Relaxed structures from a DFT study of SiF2 adsorbed on bare Si(100), with buckled dimers (p(2×2))

They can include metastable forms and reference structures, such as a clean host or a free molecule. Learned potentials proposed many of the starting structures, and made any amorphous part.

A slab (F2H16Si57), relaxed in r2SCAN+rVV10 with the first 32 atoms held:
75
Lattice="10.8715 0 0 0 10.8715 0 0 0 26" pbc="T T F"
H 0.814 0.797 5.007
H 6.227 0.815 5
H 1.92 1.904 5.007
H 7.338 1.927 5
H 3.515 3.532 5.007
H 8.969 3.509 5
H 4.622 4.638 5.007
H 10.08 4.62 5
H 6.25 6.233 5.007
H 0.791 6.251 5
H 7.356 7.339 5.007
H 1.903 7.362 5
H 3.533 8.945 5
H 8.951 8.968 5.007
H 4.644 10.056 5
H 10.057 10.074 5.007
Si 0 0 5.929
Si 5.436 0 5.929
Si 2.718 2.718 5.929
Si 8.154 2.718 5.929
Si 0 5.436 5.929
Si 5.436 5.436 5.929
Si 2.718 8.154 5.929
Si 8.154 8.154 5.929
Si 4.077 1.359 7.287
Si 9.513 1.359 7.287
Si 1.359 4.077 7.287
Si 6.795 4.077 7.287
Si 4.077 6.795 7.287
Si 9.513 6.795 7.287
Si 1.359 9.513 7.287
Si 6.795 9.513 7.287
Si 5.482 2.656 8.631
Si 10.838 2.761 8.649
Si 2.706 5.446 8.647
Si 8.198 5.416 8.634
Si 0.014 8.117 8.649
Si 5.391 8.203 8.637
Si 2.717 0.017 8.652
Si 8.14 0 8.65
Si 4.084 4.014 9.884
Si 6.802 6.81 9.854
Si 1.343 1.409 9.951
Si 9.502 9.483 9.951
Si 6.818 1.33 10.095
Si 9.524 4.1 10.111
Si 1.351 6.78 10.08
Si 4.056 9.558 10.081
Si 5.502 5.379 11.1
Si 10.866 10.869 11.248
Si 2.696 2.775 11.307
Si 8.078 8.142 11.286
Si 2.687 8.182 11.435
Si 5.4 0.038 11.517
Si 8.178 2.702 11.48
Si 0.032 5.435 11.55
Si 4.166 6.669 12.445
Si 6.649 4.025 12.704
Si 9.674 1.378 12.772
Si 4.091 1.565 12.799
Si 9.519 6.944 12.781
Si 6.746 9.432 12.819
Si 1.236 9.537 12.765
Si 1.453 4.028 12.882
Si 2.046 0.735 13.503
Si 7.519 6.006 13.472
Si 8.843 10.204 13.525
Si 3.404 4.997 13.925
Si 5.78 7.549 13.932
Si 0.471 2.294 14.201
Si 10.418 8.634 14.183
Si 5.043 3.208 14.25
Si 4.042 6.752 15.411
F 2.959 7.93 15.433
F 4.388 6.477 16.936

A slab (F2H16Si57), relaxed in r2SCAN+rVV10 with the first 32 atoms held:
75
Lattice="10.8715 0 0 0 10.8715 0 0 0 26" pbc="T T F"
H 0.814 0.797 5.007
H 6.227 0.815 5
H 1.92 1.904 5.007
H 7.338 1.927 5
H 3.515 3.532 5.007
H 8.969 3.509 5
H 4.622 4.638 5.007
H 10.08 4.62 5
H 6.25 6.233 5.007
H 0.791 6.251 5
H 7.356 7.339 5.007
H 1.903 7.362 5
H 3.533 8.945 5
H 8.951 8.968 5.007
H 4.644 10.056 5
H 10.057 10.074 5.007
Si 0 0 5.929
Si 5.436 0 5.929
Si 2.718 2.718 5.929
Si 8.154 2.718 5.929
Si 0 5.436 5.929
Si 5.436 5.436 5.929
Si 2.718 8.154 5.929
Si 8.154 8.154 5.929
Si 4.077 1.359 7.287
Si 9.513 1.359 7.287
Si 1.359 4.077 7.287
Si 6.795 4.077 7.287
Si 4.077 6.795 7.287
Si 9.513 6.795 7.287
Si 1.359 9.513 7.287
Si 6.795 9.513 7.287
Si 8.143 0.011 8.647
Si 5.474 2.68 8.644
Si 10.834 2.759 8.641
Si 8.166 5.426 8.641
Si 2.703 5.451 8.647
Si 0.047 8.107 8.644
Si 5.395 8.191 8.641
Si 2.729 10.86 8.641
Si 1.343 1.377 9.907
Si 4.091 4.062 9.908
Si 6.777 6.811 9.907
Si 9.536 9.49 9.901
Si 6.809 1.345 10.096
Si 9.502 4.101 10.086
Si 1.377 6.777 10.112
Si 4.053 9.523 10.086
Si 10.87 -0.001 11.23
Si 2.694 2.742 11.227
Si 5.412 5.46 11.227
Si 8.155 8.155 11.23
Si 8.172 2.716 11.486
Si 10.863 5.432 11.516
Si 2.722 8.163 11.516
Si 5.438 10.853 11.486
Si 4.003 1.429 12.713
Si 6.724 4.151 12.713
Si 9.659 1.358 12.76
Si 1.366 3.927 12.752
Si 4.227 6.788 12.752
Si 9.52 6.959 12.771
Si 6.796 9.367 12.76
Si 1.196 9.506 12.772
Si 1.941 0.705 13.513
Si 7.449 6.213 13.511
Si 8.852 10.174 13.495
Si 3.152 5.002 13.842
Si 4.91 3.244 13.885
Si 0.41 2.306 14.213
Si 5.848 7.744 14.213
Si 10.423 8.602 14.233
Si 4.003 4.147 15.807
F 3.119 3.219 16.739
F 4.921 5.028 16.751
